Relaxed crystal structures

CaSi6N8 (Imm2), relaxed in r2SCAN:
{"group": "Imm2", "cell": {"a": 7.905, "b": 9.228, "c": 4.811}, "sites": [["Ca", "2a", 0, 0, 0], ["Si", "4d", 0, 0.3723, 0.5602], ["Si", "8e", 0.2025, 0.3386, 1.0693], ["N", "4c", 0.2112, 0, 0.6447], ["N", "4d", 0, 0.3154, 0.2146], ["N", "8e", 0.1803, 0.3016, 0.7161]]}
